Relaxed structures from a DFT study of these cases:
- (cyclopentadienyl)tris(dimethylamido)hafnium adsorbed on a full inhibitor layer of (dimethylamino)trimethylsilane (bound by SiMe3(NMe2) + H* → SiC3H9* + C2H7N; 2.8 per nm²), less one molecule per cell, on amorphous SiO2 with 4.1 OH per nm²
- the reaction O-H* + HfCp(NMe2)3 → O-Hf(C5H5)(NMe2)2* + HNMe2 (HfCp(NMe2)3 = (cyclopentadienyl)tris(dimethylamido)hafnium) at a full inhibitor layer of (dimethylamino)trimethylsilane (bound by SiMe3(NMe2) + H* → SiC3H9* + C2H7N; 2.8 per nm²), less one molecule per cell, on amorphous SiO2 with 4.1 OH per nm²
- the reaction O-[C3H9Si]* + HfCp(NMe2)3 → O-Hf(C5H5)(NMe2)2* + [C3H9Si]NMe2 (HfCp(NMe2)3 = (cyclopentadienyl)tris(dimethylamido)hafnium) at a full inhibitor layer of (dimethylamino)trimethylsilane (bound by SiMe3(NMe2) + H* → SiC3H9* + C2H7N; 2.8 per nm²) on amorphous SiO2 with 4.1 OH per nm²
- the reaction O-[C3H9Si]* + HfCp(NMe2)3 → O-Hf(C5H5)(NMe2)2* + [C3H9Si]NMe2 (HfCp(NMe2)3 = (cyclopentadienyl)tris(dimethylamido)hafnium) at a full inhibitor layer of (dimethylamino)trimethylsilane (bound by SiMe3(NMe2) + H* → SiC3H9* + C2H7N; 2.8 per nm²), less one molecule per cell, on amorphous SiO2 with 4.1 OH per nm²
- the reaction O-H* + HfCp(NMe2)3 → O-Hf(C5H5)(NMe2)2* + HNMe2 (HfCp(NMe2)3 = (cyclopentadienyl)tris(dimethylamido)hafnium) at a full inhibitor layer of (dimethylamino)trimethylsilane (bound by SiMe3(NMe2) + H* → SiC3H9* + C2H7N; 2.8 per nm²) on amorphous SiO2 with 4.1 OH per nm²
- (cyclopentadienyl)tris(dimethylamido)hafnium adsorbed on a full inhibitor layer of (dimethylamino)trimethylsilane (bound by SiMe3(NMe2) + H* → SiC3H9* + C2H7N; 2.8 per nm²) on amorphous SiO2 with 4.1 OH per nm²

They can include metastable forms and reference structures, such as a clean host or a free molecule. Learned potentials proposed many of the starting structures, and made any amorphous part.

A slab (C18H52HfN2O60Si32), relaxed in r2SCAN+rVV10 with the first 34 atoms held:
165
Lattice="12.0481 0 0 -0.1842 12.0409 0 0 0 32.5" pbc="T T F"
H 6.495 8.504 6
H 1.397 2.37 6.221
H 5.891 4.253 6.189
H 11.44 11.547 6.236
O 0.269 11.591 6.618
O 0.771 2.226 6.933
O 8.161 3.645 7.092
H 10.633 4.226 7.212
Si 6.606 3.958 7.436
Si 6.571 8.685 7.449
Si 0.771 0.764 7.654
O 7.192 10.182 7.744
H 2.94 4.14 7.884
Si 9.444 3.98 8.027
O 5.941 2.668 8.148
O 7.549 7.546 8.092
O 5.076 8.57 8.086
O 2.237 0.405 8.21
O 6.488 5.182 8.481
O 9.145 0.083 8.704
O 11.695 0.874 8.784
O 9.067 5.368 8.81
O 3.884 10.753 8.875
O 9.703 2.679 8.951
Si 7.654 6.183 8.968
Si 7.948 10.878 9.001
Si 3.326 0.06 9.347
Si 10.2 1.178 9.301
Si 4.285 9.267 9.312
O 8.806 9.659 9.647
O 2.968 8.441 9.835
O 6.863 11.426 10.101
O 5.329 9.28 10.562
O 2.308 11.819 10.685
Si 3.003 4.311 9.336
O 2.982 5.903 9.51
O 4.469 1.167 9.664
Si 5.359 2.521 9.663
O 4.375 3.751 9.985
O 1.79 3.614 10.156
O 7.292 6.465 10.513
Si 2.831 7.04 10.619
O 6.54 2.642 10.783
O 10.358 1.101 10.904
Si 9.229 9.478 11.199
O 1.41 6.809 11.384
O 10.723 10.011 11.416
O 11.761 3.28 11.613
O 4.127 7.06 11.613
O 9.071 3.179 11.741
Si 1.33 3.343 11.688
O 9.026 7.965 11.7
Si 7.135 11.472 11.714
Si 10.475 2.359 11.931
Si 7.684 7.088 11.941
Si 4.98 8.419 11.928
Si 7.63 2.455 11.968
Si 2.01 0.327 12.119
O 7.93 0.872 12.056
O 8.229 10.37 12.086
O 2.018 1.955 12.205
O 0.31 11.896 12.33
O 6.42 7.969 12.531
O 1.77 4.588 12.666
Si 11.444 10.633 12.72
O 5.937 11.218 12.778
Si 1.226 6.121 12.863
O 4.008 9.288 12.888
O 8.01 5.955 13.029
O 0.372 9.422 13.181
O 2.757 11.668 13.247
O 10.702 1.813 13.424
O 7.162 2.838 13.471
O 11.834 6.026 13.61
O 1.991 7.236 13.795
O 10.338 11.213 13.771
Si 3.376 10.343 13.947
Si 1.178 8.576 14.298
H 5.623 4.674 14.421
Si 5.959 11.316 14.422
Si 10.276 0.642 14.459
Si 8.42 6.117 14.601
H 4.17 3.723 14.713
O 9.739 7.054 14.704
O 6.174 0.833 14.822
Si 7.371 1.906 14.801
H 6.636 7.412 14.847
O 8.75 1.052 14.866
H 1.611 1.893 14.856
O 2.289 9.585 14.887
H 0.697 3.404 15.004
Si 11.273 6.676 15.034
O 4.53 10.795 14.957
O 7.107 10.454 15.133
C 4.896 4.392 15.185
O 8.847 4.736 15.29
O 0.063 8.067 15.336
O 7.171 6.813 15.379
H 4.377 5.302 15.489
C 1.178 2.601 15.568
H 8.198 4.125 15.683
O 11.197 0.626 15.766
O 7.158 2.867 16.089
H 2.009 3.022 16.134
H 2.32 4.987 16.356
O 11.494 5.836 16.368
H 9.827 9.931 16.37
H 9.035 8.363 16.462
H 4.394 1.494 16.703
Si -0.015 1.72 16.693
H 10.265 3.433 16.718
Si 5.729 3.591 16.651
H 2.85 7.566 16.815
Si 7.408 10.182 16.764
C 9.054 9.362 16.892
H 5.921 8.186 16.976
C 2.364 5.452 17.327
H 1.065 9.207 17.292
H 8.469 0.389 17.379
C 4.661 2.274 17.418
H 5.073 9.677 17.423
H 1.622 0.059 17.542
C 10.768 2.82 17.469
H 6.912 5.587 17.534
C 6.028 9.148 17.478
H 6.711 0.337 17.553
C 2.621 6.823 17.567
H 11.747 10.219 17.743
C 7.445 11.804 17.686
H 3.74 2.733 17.784
C 6.259 4.814 17.943
H 9.353 9.273 17.937
C 0.943 0.791 17.987
H 10.02 2.218 17.993
C 0.421 9.486 18.125
H 11.22 3.51 18.184
Hf 0.219 6.428 18.152
H 5.154 1.808 18.275
H 9.692 6.383 18.309
H 5.376 5.313 18.356
H 6.238 8.941 18.533
H 1.554 1.486 18.57
C 2.106 4.831 18.568
H 0.287 0.266 18.683
H 1.84 3.795 18.722
N 11.801 8.338 18.699
H 6.778 4.313 18.764
H 9.282 4.742 18.808
H 7.552 11.599 18.755
H 1.045 9.997 18.876
C 2.536 7.048 18.961
C 9.773 5.665 19.139
N 11.166 5.428 19.504
H 2.667 7.997 19.457
C 2.209 5.823 19.579
H 10.406 9.543 19.737
C 11.125 8.729 19.918
H 9.201 6.087 19.977
H 10.732 3.59 20.434
H 10.587 7.892 20.362
C 11.273 4.529 20.623
H 2.057 5.674 20.637
H 11.84 9.107 20.667
H 0.267 4.283 20.825
H 10.845 4.971 21.535

A slab (C20H59HfN3O60Si32), relaxed in r2SCAN+rVV10 with the first 34 atoms held:
175
Lattice="12.0481 0 0 -0.1842 12.0409 0 0 0 32.5" pbc="T T F"
H 6.495 8.504 6
H 1.397 2.37 6.221
H 5.891 4.253 6.189
H 11.44 11.547 6.236
O 0.269 11.591 6.618
O 0.771 2.226 6.933
O 8.161 3.645 7.092
H 10.633 4.226 7.212
Si 6.606 3.958 7.436
Si 6.571 8.685 7.449
Si 0.771 0.764 7.654
O 7.192 10.182 7.744
H 2.94 4.14 7.884
Si 9.444 3.98 8.027
O 5.941 2.668 8.148
O 7.549 7.546 8.092
O 5.076 8.57 8.086
O 2.237 0.405 8.21
O 6.488 5.182 8.481
O 9.145 0.083 8.704
O 11.695 0.874 8.784
O 9.067 5.368 8.81
O 3.884 10.753 8.875
O 9.703 2.679 8.951
Si 7.654 6.183 8.968
Si 7.948 10.878 9.001
Si 3.326 0.06 9.347
Si 10.2 1.178 9.301
Si 4.285 9.267 9.312
O 8.806 9.659 9.647
O 2.968 8.441 9.835
O 6.863 11.426 10.101
O 5.329 9.28 10.562
O 2.308 11.819 10.685
Si 3.037 4.298 9.326
O 3.095 5.895 9.432
O 4.479 1.155 9.663
Si 5.373 2.505 9.665
O 4.388 3.728 10.001
O 1.813 3.623 10.152
O 7.307 6.446 10.513
Si 2.871 7.01 10.547
O 6.562 2.626 10.774
O 10.324 1.048 10.902
O 1.401 6.733 11.176
Si 9.19 9.48 11.226
O 11.749 3.207 11.538
O 4.121 7.042 11.592
O 10.652 10.039 11.563
Si 1.314 3.305 11.662
O 9.019 7.955 11.716
Si 7.091 11.479 11.727
O 9.079 3.144 11.793
Si 10.485 2.288 11.926
Si 7.671 7.081 11.944
Si 4.972 8.404 11.915
Si 7.601 2.442 12.004
Si 1.975 0.284 12.127
O 7.916 0.868 12.085
O 8.154 10.345 12.103
O 1.99 1.923 12.212
O 0.27 11.868 12.35
O 6.422 7.979 12.468
O 1.672 4.576 12.638
Si 1.138 6.128 12.659
O 5.881 11.285 12.788
O 4.033 9.27 12.892
Si 11.365 10.677 12.869
O 7.917 5.943 13.037
O 11.673 6.174 13.229
O 2.677 11.572 13.251
O 10.721 1.821 13.439
H 9.396 3.918 13.371
O 0.216 9.455 13.437
O 7.115 2.923 13.467
O 1.908 7.217 13.598
H 4.015 4.869 13.919
Si 3.355 10.275 13.963
O 10.326 11.33 13.952
O 9.506 4.269 14.268
H 5.651 4.392 14.346
Si 1.135 8.464 14.331
Si 5.881 11.459 14.435
Si 8.621 5.629 14.463
Si 10.189 0.787 14.575
H 6.375 7.925 14.553
C 4.785 4.939 14.697
O 6.072 0.983 14.774
H 5.048 5.991 14.793
Si 11.266 6.473 14.807
O 9.688 6.818 14.804
O 8.652 1.201 14.871
Si 7.261 2.087 14.897
O 2.331 9.4 14.876
O 4.471 10.855 14.956
O 7.056 10.726 15.23
H 4.085 1.969 15.348
H 2.436 2.594 15.276
H 2.051 5.533 15.407
O 0.101 7.74 15.356
H 11.125 4.421 15.498
H 9.49 9.129 15.52
C 6.171 8.096 15.605
H 1.846 0.093 15.674
O 7.621 5.438 15.685
H 5.111 8.347 15.714
O 11.624 5.209 15.755
O 10.998 0.984 15.945
C 3.337 2.543 15.896
H 7.383 4.475 15.886
H 6.361 7.167 16.125
H 0.726 10.701 16.115
O 7.018 3.009 16.171
Si 3.924 4.282 16.199
Si 7.176 9.465 16.319
C 2.499 5.467 16.397
C 9.008 9.258 16.486
C 1.15 11.63 16.496
H 9.558 3.584 16.563
H 2.832 6.478 16.646
H 3.082 1.993 16.801
H 9.389 10.181 16.929
H 5.214 0.717 16.97
H 7.896 0.598 17.078
H 1.696 5.188 17.074
H 9.297 8.427 17.133
Si 12.004 0.597 17.2
H 1.902 11.356 17.24
H 0.816 2.955 17.344
H 6.266 5.8 17.389
H 9.177 5.916 17.505
C 9.557 3.39 17.642
H 9.469 2.308 17.763
N 4.808 4.327 17.83
H 4.678 6.472 17.8
C 7.228 0.739 17.913
C 5.817 0.794 17.859
C 0.608 2.134 18.032
H 10.526 3.698 18.043
C 5.396 5.68 18.031
C 6.43 9.711 18.012
H 5.395 10.052 17.962
N 8.489 4.105 18.321
H 11.034 10.553 18.303
H 1.546 1.86 18.524
Hf 6.734 3.092 18.477
C 8.877 5.497 18.471
H 6.42 8.71 18.462
C 10.93 11.623 18.49
H 9.863 11.844 18.537
H 2.937 4.894 18.703
H 6.976 10.372 18.684
H 11.983 2.495 18.808
H 3.314 3.168 18.81
C 3.738 4.169 18.855
H 8.061 6.109 18.855
H 5.693 5.781 19.078
C 5.338 0.941 19.18
H 9.731 5.603 19.156
C 7.618 0.888 19.266
H 4.299 1.006 19.47
H 11.352 11.83 19.477
H 8.627 0.91 19.651
H 4.163 4.337 19.835
C 6.447 0.989 20.044
N 6.443 3.828 20.443
H 8.27 4.873 20.603
H 4.723 2.725 21.038
H 6.423 1.123 21.112
C 7.327 4.766 21.122
H 6.876 5.766 21.248
C 5.451 3.433 21.43
H 4.891 4.301 21.815
H 7.553 4.403 22.135
H 5.93 2.97 22.308

A slab (C15H44HfN2O60Si31), relaxed in r2SCAN+rVV10 with the first 34 atoms held:
153
Lattice="12.0481 0 0 -0.1842 12.0409 0 0 0 32.5" pbc="T T F"
H 6.495 8.504 6
H 1.397 2.37 6.221
H 5.891 4.253 6.189
H 11.44 11.547 6.236
O 0.269 11.591 6.618
O 0.771 2.226 6.933
O 8.161 3.645 7.092
H 10.633 4.226 7.212
Si 6.606 3.958 7.436
Si 6.571 8.685 7.449
Si 0.771 0.764 7.654
O 7.192 10.182 7.744
H 2.94 4.14 7.884
Si 9.444 3.98 8.027
O 5.941 2.668 8.148
O 7.549 7.546 8.092
O 5.076 8.57 8.086
O 2.237 0.405 8.21
O 6.488 5.182 8.481
O 9.145 0.083 8.704
O 11.695 0.874 8.784
O 9.067 5.368 8.81
O 3.884 10.753 8.875
O 9.703 2.679 8.951
Si 7.654 6.183 8.968
Si 7.948 10.878 9.001
Si 3.326 0.06 9.347
Si 10.2 1.178 9.301
Si 4.285 9.267 9.312
O 8.806 9.659 9.647
O 2.968 8.441 9.835
O 6.863 11.426 10.101
O 5.329 9.28 10.562
O 2.308 11.819 10.685
Si 3.031 4.302 9.327
O 3.083 5.897 9.453
O 4.479 1.155 9.663
Si 5.368 2.507 9.661
O 4.382 3.728 10
O 1.801 3.626 10.143
O 7.307 6.449 10.52
Si 2.878 7.019 10.566
O 6.565 2.629 10.76
O 10.335 1.066 10.901
O 1.427 6.76 11.238
Si 9.195 9.471 11.219
O 10.669 10.016 11.518
O 11.746 3.246 11.553
O 4.136 7.052 11.602
Si 1.316 3.321 11.66
O 9.018 7.951 11.717
Si 7.099 11.471 11.726
O 9.075 3.155 11.81
Si 10.489 2.31 11.922
Si 4.977 8.418 11.93
Si 7.604 2.436 11.984
Si 7.668 7.083 11.956
Si 1.968 0.292 12.117
O 7.928 0.864 12.062
O 8.168 10.344 12.098
O 1.971 1.925 12.191
O 0.276 11.843 12.343
O 6.423 7.986 12.498
O 1.722 4.575 12.637
Si 1.201 6.127 12.716
Si 11.374 10.638 12.834
O 5.897 11.28 12.798
O 4.015 9.283 12.898
O 7.937 5.949 13.056
O 2.684 11.607 13.246
O 11.738 6.139 13.291
O 10.727 1.816 13.425
O 0.21 9.404 13.399
O 7.084 2.873 13.451
H 9.395 3.877 13.508
O 1.951 7.22 13.674
O 10.314 11.288 13.891
Si 3.335 10.302 13.958
O 9.446 4.252 14.398
Si 1.14 8.478 14.353
Si 10.217 0.739 14.531
Si 8.643 5.676 14.49
Si 5.888 11.392 14.451
O 6.114 0.907 14.848
O 8.679 1.145 14.848
Si 7.297 2.009 14.842
H 5.073 4.336 14.773
O 9.748 6.832 14.782
H 6.106 7.598 14.758
H 3.304 4.29 14.875
Si 11.319 6.479 14.854
O 2.278 9.489 14.891
H 2.008 1.351 14.979
O 4.448 10.861 14.961
H 1.149 2.888 15.136
H 4.172 5.825 15.066
O 7.008 10.54 15.207
C 4.207 4.752 15.293
O 0.126 7.762 15.397
H 11.161 4.449 15.603
C 1.589 2.059 15.698
O 7.642 5.627 15.735
C 5.851 7.975 15.745
H 4.831 8.371 15.712
O 11.675 5.235 15.833
H 9.333 8.98 15.778
O 11.046 0.88 15.882
H 7.451 4.707 15.999
O 7.059 2.977 16.098
H 2.426 2.467 16.271
H 5.858 7.125 16.426
Si 6.959 9.329 16.372
N 4.296 4.531 16.732
C 8.753 8.982 16.699
H 1.071 10.992 16.709
H 4.21 0.719 16.824
Si 0.327 1.241 16.795
H 2.208 4.746 17.056
H 8.92 8.028 17.202
H 3.16 6.221 17.273
H 9.143 9.779 17.34
C 3.171 5.131 17.421
C 0.79 11.69 17.502
Hf 5.742 3.399 17.572
H 6.719 0.424 17.701
C 4.615 1.139 17.733
H 11.511 3.367 17.762
H 5.182 10.306 17.844
C 6.161 9.844 17.98
C 11.803 2.388 18.148
H 0.037 11.201 18.124
H 1.677 11.858 18.118
C 5.94 0.977 18.201
H 3.226 4.948 18.499
H 7.247 6.811 18.493
H 6.002 8.919 18.545
C 3.938 1.983 18.646
H 2.915 2.318 18.563
N 6.864 4.747 18.576
H 8.944 5.062 18.562
H 5.538 6.368 18.626
H 6.769 10.498 18.604
H 10.944 1.959 18.671
H 8.458 3.37 18.658
H 0.54 2.553 18.891
C 8.2 4.378 18.997
C 6.544 6.102 18.953
C 6.081 1.707 19.401
C 4.843 2.341 19.671
H 6.978 1.793 19.996
H 6.599 6.246 20.043
H 8.317 4.407 20.091
H 4.633 2.985 20.512
